Relaxed structures from a DFT study of the reaction Hf(NMe2)4 → Hf(NMe2)3* + NMe2* (dissociative adsorption) on bare monoclinic ZrO2(-111)

They can include metastable forms and reference structures, such as a clean host or a free molecule. Learned potentials proposed many of the starting structures, and made any amorphous part.

A slab (C8H24HfN4O72Zr36), relaxed in r2SCAN+rVV10 with the first 36 atoms held:
145
Lattice="11.9703 0 0 -4.9808 11.1149 0 0 0 27.5" pbc="T T F"
O 8.003 3.232 6
O 2.352 6.937 6
O -3.298 10.642 6
O 10.682 0.442 6.446
O 5.031 4.147 6.446
O -0.619 7.852 6.446
O 4.436 0.532 6.537
O -1.214 4.237 6.537
O 5.106 7.942 6.537
O 8.232 0.659 6.926
Zr 9.528 2.347 6.899
O 2.582 4.364 6.926
Zr 3.877 6.052 6.899
O -3.069 8.069 6.926
Zr -1.773 9.757 6.899
O 1.8 2.027 7.142
O 8.12 5.732 7.142
O 2.47 9.437 7.142
Zr 3.832 2.599 7.155
Zr -1.819 6.304 7.155
Zr 4.501 10.009 7.155
Zr 6.307 0.128 7.431
Zr 0.589 0.353 7.428
Zr 0.657 3.833 7.431
Zr 6.909 4.058 7.428
Zr 6.976 7.538 7.431
Zr 1.258 7.763 7.428
O 5.876 2.143 7.948
O 0.226 5.848 7.948
O 6.546 9.553 7.948
O -0.562 2.257 8.149
O 5.758 5.962 8.149
O 0.108 9.667 8.149
O 8.593 3.098 8.498
O 2.943 6.803 8.498
O -2.708 10.508 8.498
O 3.779 2.949 9.131
O -1.887 6.671 9.135
O 4.447 10.358 9.142
O 6.691 0.213 9.513
O 1.039 3.904 9.51
O 7.372 7.631 9.518
O 0.246 0.289 9.742
O 6.569 4.013 9.734
O 0.91 7.731 9.735
Zr 5.546 2.068 10.043
Zr -0.126 5.788 10.062
Zr 6.221 9.47 10.057
O 4.246 0.476 10.228
O -1.398 4.165 10.199
O 4.925 7.885 10.195
Zr -0.276 2.28 10.276
Zr 6.05 6.004 10.286
Zr 0.391 9.713 10.33
Zr 8.623 3.607 10.51
Zr 2.965 7.319 10.499
Zr -2.683 10.999 10.521
O 9.733 1.712 10.579
O 4.101 5.435 10.6
O -1.562 9.143 10.625
Zr 8.452 0.125 10.749
Zr 2.798 3.846 10.726
Zr -2.829 7.526 10.794
O 1.791 1.873 11.075
O 8.095 5.598 11.095
O 2.453 9.303 11.073
O 1.668 5.704 11.24
O 7.295 1.971 11.293
O -4.002 9.386 11.348
O 4.582 2.97 11.645
O -1.128 6.62 11.643
O 5.23 10.346 11.677
O -0.286 2.72 12.297
O 6.074 6.533 12.309
O 0.445 10.242 12.354
O 8.907 3.61 12.633
O 3.267 7.368 12.656
O -2.38 11.029 12.727
O 2.446 3.802 12.798
O 8.103 0.041 12.863
O -3.15 7.475 12.931
Zr 1.403 1.854 13.34
Zr 2.018 5.779 13.329
Zr 2.082 9.224 13.317
Zr 7.69 2.054 13.365
Zr 7.758 5.542 13.37
O 0.854 7.572 13.383
Zr -3.62 9.465 13.442
Zr 4.521 3.386 13.603
O 6.559 3.871 13.641
O 0.218 0.163 13.668
O 0.082 5.172 13.662
Zr -1.115 6.94 13.743
Zr 5.166 10.706 13.655
O 5.785 1.529 13.939
Zr -1.21 3.536 13.883
Zr 5.134 7.261 13.907
O 6.425 8.952 13.921
Zr 4.389 0.004 13.956
O 3.308 1.88 14.22
O 3.926 5.371 14.234
O 9.543 1.644 14.283
O -2.366 5.369 14.351
O 3.95 9.165 14.369
O -1.733 9.067 14.465
O 0.347 2.693 14.792
O 6.656 6.362 14.806
O 0.891 9.835 14.9
H 1.857 7.293 15.602
H 1.413 5.529 15.69
N -0.214 6.887 15.918
H -3.335 7.744 16.035
H -3.114 10.967 16.039
C 1.198 6.553 16.07
N 3.961 0.126 16.216
H 2.365 1.524 16.337
Hf -0.471 9.094 16.426
H -0.685 4.908 16.523
C 2.589 0.48 16.575
H 5.908 0.83 16.635
H 4.665 2.096 16.584
H -2.008 6.071 16.719
C -0.933 5.947 16.796
H 2.41 10.203 16.784
C 4.871 1.056 16.884
C -3.434 8.182 17.031
H 7.748 8.957 16.979
H 1.499 6.516 17.124
N -2.186 8.714 17.526
H 2.404 0.325 17.642
H 8.139 7.383 17.676
H -0.639 6.081 17.845
H 3.081 8.956 17.845
C 2.292 9.721 17.755
N 0.974 9.128 17.88
H 4.761 1.003 17.976
H 2.477 10.466 18.543
C -2.361 9.171 18.891
H -3.237 9.832 18.986
C 0.874 8.412 19.138
H 1.676 7.663 19.235
H -0.08 7.89 19.223
H -1.489 9.731 19.238
H -2.523 8.332 19.587
H 0.967 9.088 20.002

A slab (C8H24HfN4O72Zr36), relaxed in r2SCAN+rVV10 with the first 36 atoms held:
145
Lattice="11.9703 0 0 -4.9808 11.1149 0 0 0 27.5" pbc="T T F"
O 8.003 3.232 6
O 2.352 6.937 6
O -3.298 10.642 6
O 10.682 0.442 6.446
O 5.031 4.147 6.446
O -0.619 7.852 6.446
O 4.436 0.532 6.537
O -1.214 4.237 6.537
O 5.106 7.942 6.537
O 8.232 0.659 6.926
Zr 9.528 2.347 6.899
O 2.582 4.364 6.926
Zr 3.877 6.052 6.899
O -3.069 8.069 6.926
Zr -1.773 9.757 6.899
O 1.8 2.027 7.142
O 8.12 5.732 7.142
O 2.47 9.437 7.142
Zr 3.832 2.599 7.155
Zr -1.819 6.304 7.155
Zr 4.501 10.009 7.155
Zr 6.307 0.128 7.431
Zr 0.589 0.353 7.428
Zr 0.657 3.833 7.431
Zr 6.909 4.058 7.428
Zr 6.976 7.538 7.431
Zr 1.258 7.763 7.428
O 5.876 2.143 7.948
O 0.226 5.848 7.948
O 6.546 9.553 7.948
O -0.562 2.257 8.149
O 5.758 5.962 8.149
O 0.108 9.667 8.149
O 8.593 3.098 8.498
O 2.943 6.803 8.498
O -2.708 10.508 8.498
O 3.779 2.948 9.13
O -1.886 6.673 9.135
O 4.447 10.358 9.142
O 6.691 0.214 9.513
O 1.038 3.904 9.509
O 7.371 7.63 9.518
O 0.245 0.29 9.741
O 6.57 4.013 9.734
O 0.909 7.73 9.735
Zr 5.547 2.068 10.043
Zr -0.127 5.788 10.063
Zr 6.22 9.471 10.056
O 4.247 0.477 10.225
O -1.398 4.165 10.197
O 4.925 7.885 10.199
Zr -0.276 2.281 10.276
Zr 6.05 6.003 10.286
Zr 0.391 9.713 10.33
Zr 8.623 3.608 10.511
Zr 2.964 7.319 10.499
Zr -2.683 11 10.519
O 9.733 1.713 10.579
O 4.1 5.435 10.599
O -1.561 9.143 10.628
Zr 8.452 0.126 10.75
Zr 2.799 3.845 10.725
Zr -2.828 7.525 10.794
O 1.79 1.874 11.074
O 8.096 5.599 11.096
O 2.452 9.303 11.072
O 1.668 5.701 11.239
O 7.296 1.971 11.294
O -4.002 9.386 11.344
O 4.583 2.971 11.645
O -1.13 6.615 11.647
O 5.232 10.351 11.676
O -0.285 2.724 12.299
O 6.074 6.522 12.31
O 0.447 10.249 12.353
O 8.907 3.612 12.636
O 3.269 7.367 12.657
O -2.384 11.031 12.722
O 2.445 3.8 12.797
O 8.104 0.039 12.865
O -3.147 7.477 12.933
Zr 1.401 1.854 13.342
Zr 2.018 5.777 13.325
Zr 2.076 9.224 13.317
Zr 7.689 2.055 13.367
Zr 7.76 5.543 13.375
O 0.852 7.57 13.352
Zr -3.623 9.466 13.436
Zr 4.522 3.381 13.603
O 0.219 0.16 13.685
O 6.561 3.87 13.651
O 0.086 5.177 13.679
Zr -1.111 6.947 13.747
Zr 5.162 10.702 13.655
O 5.783 1.524 13.929
Zr -1.211 3.537 13.885
Zr 5.131 7.257 13.903
O 6.414 8.948 13.895
Zr 4.383 -0.001 13.955
O 3.306 1.877 14.222
O 3.927 5.367 14.232
O 9.544 1.646 14.282
O -2.36 5.373 14.354
O 3.945 9.162 14.376
O -1.738 9.086 14.463
O 0.347 2.694 14.794
O 6.656 6.365 14.809
O 0.878 9.804 14.9
H 1.907 7.275 15.535
H 1.446 5.525 15.711
N -0.157 6.915 15.915
H 1.879 0.085 16.025
H -3.718 9.173 16.022
C 1.249 6.566 16.052
N 3.993 0.149 16.22
Hf -0.49 9.105 16.442
H 2.519 1.654 16.489
H 4.819 2.079 16.535
H -0.653 4.929 16.474
C 2.653 0.576 16.623
H 5.984 0.735 16.613
H -1.949 6.119 16.728
H 2.566 9.091 16.735
C -0.875 5.964 16.779
C 4.965 1.035 16.861
H 7.902 7.68 16.887
C -3.628 8.683 16.995
H 1.573 6.573 17.1
N -2.254 8.638 17.435
H 2.453 0.32 17.671
H 7.704 9.256 17.687
H -0.552 6.058 17.824
C 2.303 9.332 17.765
H 4.855 1.022 17.953
N 0.866 9.323 17.966
H 2.725 10.327 17.981
H 2.813 8.618 18.43
H -2.744 7.082 18.786
C -2.227 8.053 18.766
H -1.206 7.883 19.11
C 0.554 9.776 19.309
H -0.516 9.951 19.432
H -2.73 8.698 19.504
H 1.071 10.721 19.531
H 0.869 9.051 20.075

A slab (C8H24HfN4O72Zr36), relaxed in r2SCAN+rVV10 with the first 36 atoms held:
145
Lattice="11.9703 0 0 -4.9808 11.1149 0 0 0 27.5" pbc="T T F"
O 8.003 3.232 6
O 2.352 6.937 6
O -3.298 10.642 6
O 10.682 0.442 6.446
O 5.031 4.147 6.446
O -0.619 7.852 6.446
O 4.436 0.532 6.537
O -1.214 4.237 6.537
O 5.106 7.942 6.537
O 8.232 0.659 6.926
Zr 9.528 2.347 6.899
O 2.582 4.364 6.926
Zr 3.877 6.052 6.899
O -3.069 8.069 6.926
Zr -1.773 9.757 6.899
O 1.8 2.027 7.142
O 8.12 5.732 7.142
O 2.47 9.437 7.142
Zr 3.832 2.599 7.155
Zr -1.819 6.304 7.155
Zr 4.501 10.009 7.155
Zr 6.307 0.128 7.431
Zr 0.589 0.353 7.428
Zr 0.657 3.833 7.431
Zr 6.909 4.058 7.428
Zr 6.976 7.538 7.431
Zr 1.258 7.763 7.428
O 5.876 2.143 7.948
O 0.226 5.848 7.948
O 6.546 9.553 7.948
O -0.562 2.257 8.149
O 5.758 5.962 8.149
O 0.108 9.667 8.149
O 8.593 3.098 8.498
O 2.943 6.803 8.498
O -2.708 10.508 8.498
O 3.771 2.942 9.134
O -1.889 6.655 9.143
O 4.448 10.35 9.139
O 6.688 0.207 9.513
O 1.038 3.915 9.514
O 7.372 7.626 9.52
O 0.245 0.288 9.741
O 6.564 4.013 9.734
O 0.916 7.724 9.738
Zr 5.541 2.068 10.043
Zr -0.129 5.787 10.069
Zr 6.224 9.468 10.052
O -1.4 4.169 10.215
O 4.924 7.882 10.209
O 4.257 0.472 10.258
Zr -0.277 2.281 10.278
Zr 6.045 6.003 10.287
Zr 0.391 9.703 10.333
Zr 8.618 3.601 10.51
Zr 2.963 7.312 10.501
Zr -2.682 11 10.519
O 9.734 1.71 10.575
O 4.086 5.435 10.593
O -1.575 9.138 10.587
Zr 8.452 0.121 10.746
Zr 2.791 3.843 10.739
Zr -2.817 7.519 10.8
O 1.786 1.878 11.068
O 8.088 5.593 11.1
O 2.465 9.298 11.078
O 7.289 1.966 11.284
O 1.646 5.705 11.287
O -3.995 9.378 11.341
O 4.571 2.975 11.643
O -1.078 6.663 11.668
O 5.246 10.353 11.665
O -0.28 2.731 12.299
O 6.042 6.505 12.316
O 0.403 10.09 12.365
O 8.89 3.587 12.623
O 3.196 7.36 12.666
O -2.383 11.047 12.707
O 8.105 0.04 12.849
O 2.439 3.775 12.819
O -3.171 7.446 12.93
Zr 1.417 1.849 13.348
Zr 2.109 9.212 13.344
Zr 7.681 2.042 13.36
Zr 7.734 5.519 13.364
Zr 2.01 5.773 13.369
Zr -3.597 9.46 13.413
Zr 4.507 3.35 13.609
Zr 5.194 10.711 13.637
O 0.234 0.155 13.659
O 6.548 3.859 13.673
O 0.08 5.188 13.76
Zr -1.173 6.94 13.803
O 5.75 1.533 13.857
Zr -1.213 3.514 13.886
Zr 5.134 7.256 13.924
O 0.911 7.56 13.915
O 6.458 8.942 13.928
Zr -0.59 11.076 13.972
O 3.91 5.352 14.228
O 9.545 1.638 14.281
O 3.301 1.849 14.302
O 9.577 5.321 14.33
O -1.662 9.04 14.331
O 4.001 9.166 14.307
O 0.341 2.668 14.796
O 6.65 6.362 14.813
O 1.047 10.104 14.844
H 2.14 0.854 16.046
N -0.981 7.002 16.103
H 2.421 6.415 16.239
H -3.02 10.199 16.179
N -1.013 10.89 16.229
H 0.607 5.604 16.271
H 3.882 7.424 16.295
Hf 0.111 8.887 16.336
H 9.017 6.285 16.439
H -2.821 8.04 16.366
C -2.439 11.065 16.518
H 5.747 0.838 16.632
H 4.273 1.817 16.741
H -0.984 4.962 16.655
C -0.342 5.851 16.742
C -2.318 7.134 16.713
H 3.706 9.786 16.659
C 2.891 7.247 16.768
N 2.09 8.428 16.754
C 4.702 0.827 16.948
C 2.838 9.548 17.292
H 2.216 10.446 17.353
H 2.351 0.059 17.589
H -0.172 6.035 17.811
H 3.128 6.886 17.784
H -2.239 7.181 17.803
H 4.668 0.663 18.032
H 3.206 9.346 18.308
N -0.218 8.895 18.398
H -2.261 9.442 18.362
H 1.603 8.03 19.011
C -1.433 9.336 19.057
C 0.712 8.484 19.435
H -1.307 10.295 19.588
H -1.751 8.604 19.815
H 0.244 7.748 20.107
H 1.024 9.329 20.07

A slab (C8H24HfN4O72Zr36), relaxed in r2SCAN+rVV10 with the first 36 atoms held:
145
Lattice="11.9703 0 0 -4.9808 11.1149 0 0 0 27.5" pbc="T T F"
O 8.003 3.232 6
O 2.352 6.937 6
O -3.298 10.642 6
O 10.682 0.442 6.446
O 5.032 4.147 6.446
O -0.619 7.852 6.446
O 4.436 0.532 6.537
O -1.214 4.237 6.537
O 5.106 7.942 6.537
O 8.232 0.659 6.926
Zr 9.528 2.347 6.899
O 2.582 4.364 6.926
Zr 3.877 6.052 6.899
O -3.069 8.069 6.926
Zr -1.773 9.757 6.899
O 1.8 2.027 7.142
O 8.12 5.732 7.142
O 2.47 9.437 7.142
Zr 3.832 2.599 7.155
Zr -1.819 6.304 7.155
Zr 4.501 10.009 7.155
Zr 6.307 0.128 7.431
Zr 0.589 0.353 7.428
Zr 0.657 3.833 7.431
Zr 6.909 4.058 7.428
Zr 6.976 7.538 7.431
Zr 1.258 7.762 7.428
O 5.876 2.143 7.948
O 0.226 5.848 7.948
O 6.546 9.553 7.948
O -0.562 2.257 8.149
O 5.758 5.962 8.149
O 0.108 9.667 8.149
O 8.593 3.098 8.498
O 2.943 6.803 8.498
O -2.708 10.508 8.498
O 3.779 2.949 9.13
O -1.888 6.671 9.134
O 4.447 10.358 9.141
O 6.691 0.213 9.513
O 1.039 3.904 9.509
O 7.372 7.631 9.518
O 0.246 0.289 9.742
O 6.569 4.013 9.734
O 0.91 7.731 9.735
Zr 5.546 2.068 10.043
Zr -0.126 5.788 10.062
Zr 6.221 9.47 10.057
O 4.247 0.477 10.227
O -1.398 4.165 10.2
O 4.925 7.885 10.196
Zr -0.276 2.281 10.276
Zr 6.05 6.004 10.286
Zr 0.391 9.713 10.329
Zr 8.622 3.607 10.511
Zr 2.965 7.319 10.5
Zr -2.683 10.999 10.521
O 9.733 1.712 10.578
O 4.101 5.435 10.6
O -1.562 9.143 10.625
Zr 8.452 0.126 10.749
Zr 2.799 3.847 10.726
Zr -2.828 7.526 10.794
O 1.791 1.875 11.074
O 8.095 5.599 11.096
O 2.453 9.303 11.073
O 1.668 5.704 11.24
O 7.295 1.971 11.292
O -4.003 9.386 11.348
O 4.582 2.971 11.644
O -1.128 6.62 11.643
O 5.231 10.346 11.677
O -0.287 2.718 12.298
O 6.073 6.531 12.309
O 0.444 10.242 12.354
O 8.907 3.609 12.633
O 3.266 7.367 12.657
O -2.381 11.03 12.725
O 2.446 3.802 12.798
O 8.104 0.041 12.862
O -3.149 7.476 12.933
Zr 1.403 1.854 13.34
Zr 2.017 5.778 13.329
Zr 2.082 9.223 13.317
Zr 7.69 2.055 13.364
Zr 7.758 5.542 13.371
O 0.853 7.571 13.381
Zr -3.621 9.466 13.442
Zr 4.521 3.385 13.602
O 6.559 3.871 13.642
O 0.219 0.163 13.673
O 0.081 5.172 13.663
Zr -1.115 6.94 13.744
Zr 5.166 10.706 13.655
O 5.784 1.528 13.934
Zr -1.21 3.535 13.884
Zr 5.133 7.26 13.907
O 6.425 8.952 13.921
Zr 4.388 0.003 13.955
O 3.308 1.879 14.221
O 3.926 5.371 14.234
O 9.543 1.645 14.283
O -2.366 5.369 14.352
O 3.95 9.165 14.368
O -1.734 9.072 14.465
O 0.348 2.694 14.792
O 6.655 6.361 14.806
O 0.891 9.832 14.899
H 1.857 7.29 15.596
H 1.411 5.527 15.691
N -0.213 6.888 15.914
H -3.344 7.751 16.023
C 1.198 6.553 16.067
H -3.108 10.987 16.06
N 3.972 0.13 16.219
H 2.387 1.541 16.35
Hf -0.472 9.096 16.427
H -0.687 4.912 16.527
C 2.605 0.496 16.588
H 5.926 0.82 16.626
H 4.693 2.097 16.578
H -2.008 6.077 16.72
C -0.934 5.953 16.797
H 2.416 10.18 16.783
C 4.893 1.055 16.88
C -3.443 8.188 17.02
H 7.741 8.963 16.969
H 1.5 6.521 17.121
N -2.193 8.716 17.515
H 2.429 0.345 17.658
H 8.129 7.389 17.664
H -0.639 6.09 17.844
H 3.078 8.922 17.835
C 2.296 9.696 17.753
N 0.972 9.118 17.883
H 4.788 1.006 17.972
H 2.494 10.434 18.544
C -2.369 9.173 18.881
H -3.243 9.837 18.975
C 0.868 8.405 19.142
H 1.66 7.645 19.236
H -0.092 7.896 19.232
H -1.496 9.729 19.231
H -2.535 8.334 19.576
H 0.974 9.081 20.004

A slab (C8H24HfN4O72Zr36), relaxed in r2SCAN+rVV10 with the first 36 atoms held:
145
Lattice="11.9703 0 0 -4.9808 11.1149 0 0 0 27.5" pbc="T T F"
O 8.003 3.232 6
O 2.352 6.937 6
O -3.298 10.642 6
O 10.682 0.442 6.446
O 5.031 4.147 6.446
O -0.619 7.852 6.446
O 4.436 0.532 6.537
O -1.214 4.237 6.537
O 5.106 7.942 6.537
O 8.232 0.659 6.926
Zr 9.528 2.347 6.899
O 2.582 4.364 6.926
Zr 3.877 6.052 6.899
O -3.069 8.069 6.926
Zr -1.773 9.757 6.899
O 1.8 2.027 7.142
O 8.12 5.732 7.142
O 2.47 9.437 7.142
Zr 3.832 2.599 7.155
Zr -1.819 6.304 7.155
Zr 4.501 10.009 7.155
Zr 6.307 0.128 7.431
Zr 0.589 0.353 7.428
Zr 0.657 3.833 7.431
Zr 6.909 4.058 7.428
Zr 6.976 7.538 7.431
Zr 1.258 7.763 7.428
O 5.876 2.143 7.948
O 0.226 5.848 7.948
O 6.546 9.553 7.948
O -0.562 2.257 8.149
O 5.758 5.962 8.149
O 0.108 9.667 8.149
O 8.593 3.098 8.498
O 2.943 6.803 8.498
O -2.708 10.508 8.498
O 3.773 2.933 9.14
O -1.886 6.662 9.142
O 4.439 10.36 9.14
O 6.691 0.206 9.519
O 1.041 3.909 9.51
O 7.366 7.623 9.528
O 0.254 0.296 9.741
O 6.562 4.004 9.742
O 0.92 7.727 9.738
Zr 5.557 2.057 10.046
Zr -0.125 5.783 10.065
Zr 6.184 9.491 10.098
O -1.4 4.181 10.213
O 4.912 7.865 10.21
O 4.257 0.475 10.269
Zr -0.272 2.279 10.276
Zr 6.047 6.003 10.274
Zr 0.398 9.715 10.318
Zr 8.617 3.601 10.502
Zr 2.96 7.292 10.486
Zr -2.682 10.999 10.51
O 9.741 1.732 10.576
O 4.077 5.424 10.581
O -1.572 9.142 10.575
Zr 2.793 3.834 10.743
Zr 8.524 0.104 10.808
Zr -2.824 7.529 10.783
O 1.791 1.878 11.086
O 8.087 5.603 11.086
O 2.468 9.298 11.083
O 7.299 1.946 11.305
O 1.631 5.686 11.293
O -3.986 9.384 11.34
O 4.571 2.964 11.664
O -1.068 6.682 11.67
O 5.222 10.33 11.674
O -0.277 2.746 12.292
O 6.018 6.46 12.311
O 0.402 10.086 12.368
O 8.859 3.617 12.605
O 3.129 7.332 12.64
O -2.353 11.039 12.712
O 2.451 3.792 12.84
O 8.114 0.029 12.95
O -3.179 7.439 12.926
Zr 7.711 5.51 13.344
Zr 2.183 9.213 13.264
Zr 1.396 1.844 13.351
Zr 7.677 2.057 13.364
Zr 1.996 5.766 13.391
Zr -3.638 9.465 13.393
O 0.254 0.153 13.63
Zr 4.49 3.36 13.624
O 6.528 3.856 13.696
O 0.063 5.216 13.724
Zr -1.219 6.883 13.773
Zr 4.388 0.013 13.907
O 5.73 1.541 13.866
Zr -1.238 3.508 13.868
Zr 5.132 7.238 13.918
O 6.467 8.908 13.9
Zr 5.191 10.717 14.011
O 0.925 7.606 14.14
O 3.284 1.846 14.324
O 9.523 1.762 14.289
O 9.555 5.309 14.328
O 3.878 5.381 14.28
O -1.603 9.001 14.333
O 3.963 9.021 14.323
O 0.332 2.695 14.786
O 6.65 6.354 14.809
O 1.156 10.11 14.825
Hf 0.042 8.859 15.885
H -3.024 10.152 16.024
N -1.022 6.95 16.119
N 5.448 10.706 16.085
H -2.958 7.817 16.235
N -1.004 10.782 16.185
H 0.713 5.763 16.344
H 2.167 0.759 16.404
H 10.582 1.664 16.385
H 5.227 8.628 16.377
H -0.807 4.867 16.485
H 9.061 6.1 16.597
C -2.409 10.869 16.577
H 5.789 0.618 16.709
C -0.313 5.824 16.714
C -2.359 7.04 16.718
H 4.345 1.65 16.842
C 5.696 9.499 16.84
H 2.812 9.648 16.845
C 10.754 0.734 16.917
H 6.773 9.274 16.942
C 4.736 0.635 16.991
H -0.16 0.728 17.231
N 1.058 8.778 17.646
H -2.545 10.634 17.642
H 10.145 0.732 17.835
H -0.27 5.907 17.807
H -2.314 7.269 17.792
C 2.4 9.314 17.801
H 5.29 9.579 17.859
H 4.662 0.398 18.06
H 3.079 8.553 18.211
H 2.414 10.17 18.495
H -0.503 7.99 18.819
C 0.525 8.349 18.92
H 1.12 7.536 19.361
H 0.518 9.175 19.648

A slab (C8H24HfN4O72Zr36), relaxed in r2SCAN+rVV10 with the first 36 atoms held:
145
Lattice="11.9703 0 0 -4.9808 11.1149 0 0 0 27.5" pbc="T T F"
O 8.003 3.232 6
O 2.352 6.937 6
O -3.298 10.642 6
O 10.682 0.442 6.446
O 5.032 4.147 6.446
O -0.619 7.852 6.446
O 4.436 0.532 6.537
O -1.214 4.237 6.537
O 5.106 7.942 6.537
O 8.232 0.659 6.926
Zr 9.528 2.347 6.899
O 2.582 4.364 6.926
Zr 3.877 6.052 6.899
O -3.069 8.069 6.926
Zr -1.773 9.757 6.899
O 1.8 2.027 7.142
O 8.12 5.732 7.142
O 2.47 9.437 7.142
Zr 3.832 2.599 7.155
Zr -1.819 6.304 7.155
Zr 4.501 10.009 7.155
Zr 6.307 0.128 7.431
Zr 0.589 0.353 7.428
Zr 0.657 3.833 7.431
Zr 6.909 4.058 7.428
Zr 6.976 7.538 7.431
Zr 1.258 7.762 7.428
O 5.876 2.143 7.948
O 0.226 5.848 7.948
O 6.546 9.553 7.948
O -0.562 2.257 8.149
O 5.758 5.962 8.149
O 0.108 9.667 8.149
O 8.593 3.098 8.498
O 2.943 6.803 8.498
O -2.708 10.508 8.498
O 3.773 2.933 9.139
O -1.886 6.662 9.141
O 4.438 10.359 9.14
O 6.691 0.206 9.519
O 1.042 3.909 9.51
O 7.366 7.624 9.528
O 0.254 0.297 9.741
O 6.562 4.004 9.741
O 0.92 7.727 9.738
Zr 5.557 2.057 10.046
Zr -0.125 5.783 10.065
Zr 6.184 9.492 10.098
O -1.4 4.181 10.213
O 4.912 7.865 10.211
O 4.257 0.475 10.269
Zr -0.272 2.279 10.276
Zr 6.047 6.004 10.274
Zr 0.398 9.715 10.318
Zr 8.617 3.601 10.503
Zr 2.96 7.292 10.487
Zr -2.682 10.999 10.51
O 9.741 1.732 10.576
O 4.077 5.424 10.581
O -1.572 9.143 10.575
Zr 2.793 3.834 10.743
Zr 8.523 0.104 10.808
Zr -2.824 7.529 10.782
O 1.791 1.878 11.086
O 8.088 5.603 11.086
O 2.467 9.298 11.084
O 7.298 1.947 11.305
O 1.631 5.686 11.293
O -3.985 9.385 11.34
O 4.571 2.964 11.663
O -1.068 6.683 11.669
O 5.222 10.33 11.675
O -0.278 2.746 12.292
O 6.018 6.459 12.311
O 0.401 10.087 12.368
O 8.859 3.617 12.605
O 3.13 7.332 12.64
O -2.353 11.039 12.712
O 2.451 3.793 12.839
O 8.113 0.03 12.949
O -3.178 7.44 12.926
Zr 7.712 5.51 13.343
Zr 2.183 9.212 13.264
Zr 1.396 1.844 13.351
Zr 7.677 2.057 13.364
Zr 1.997 5.766 13.391
Zr -3.637 9.465 13.393
O 0.254 0.154 13.631
Zr 4.49 3.361 13.624
O 6.528 3.856 13.695
O 0.063 5.216 13.723
Zr -1.219 6.883 13.773
Zr 4.389 0.014 13.907
O 5.731 1.541 13.867
Zr -1.238 3.509 13.868
Zr 5.134 7.24 13.918
O 6.467 8.908 13.897
Zr 5.191 10.718 14.01
O 0.925 7.606 14.137
O 3.285 1.847 14.324
O 9.524 1.762 14.289
O 9.556 5.31 14.328
O 3.879 5.38 14.28
O -1.604 9 14.334
O 3.963 9.022 14.321
O 0.332 2.696 14.786
O 6.651 6.353 14.809
O 1.155 10.109 14.826
Hf 0.04 8.861 15.887
H -3.028 10.165 16.017
N -1.019 6.949 16.12
N 5.447 10.698 16.084
N -1.004 10.785 16.185
H 0.711 5.755 16.339
H -2.944 7.837 16.255
H 2.172 0.768 16.408
H 10.622 1.655 16.378
H 5.181 8.628 16.388
H -0.812 4.864 16.481
H 9.054 6.114 16.586
C -2.409 10.875 16.577
H 5.791 0.614 16.714
C -0.313 5.819 16.711
C -2.354 7.044 16.722
H 4.351 1.653 16.837
C 5.687 9.487 16.835
C 10.772 0.722 16.913
H 6.76 9.235 16.907
H 2.803 9.675 16.857
C 4.737 0.637 16.991
H -0.143 0.697 17.23
N 1.056 8.782 17.648
H -2.549 10.633 17.64
H 10.161 0.735 17.829
H -0.268 5.9 17.804
H -2.304 7.253 17.801
C 2.391 9.335 17.81
H 5.313 9.579 17.865
H 4.658 0.404 18.061
H 3.077 8.581 18.222
H 2.392 10.188 18.506
H -0.5 7.972 18.813
C 0.524 8.339 18.919
H 1.125 7.527 19.355
H 0.509 9.159 19.653
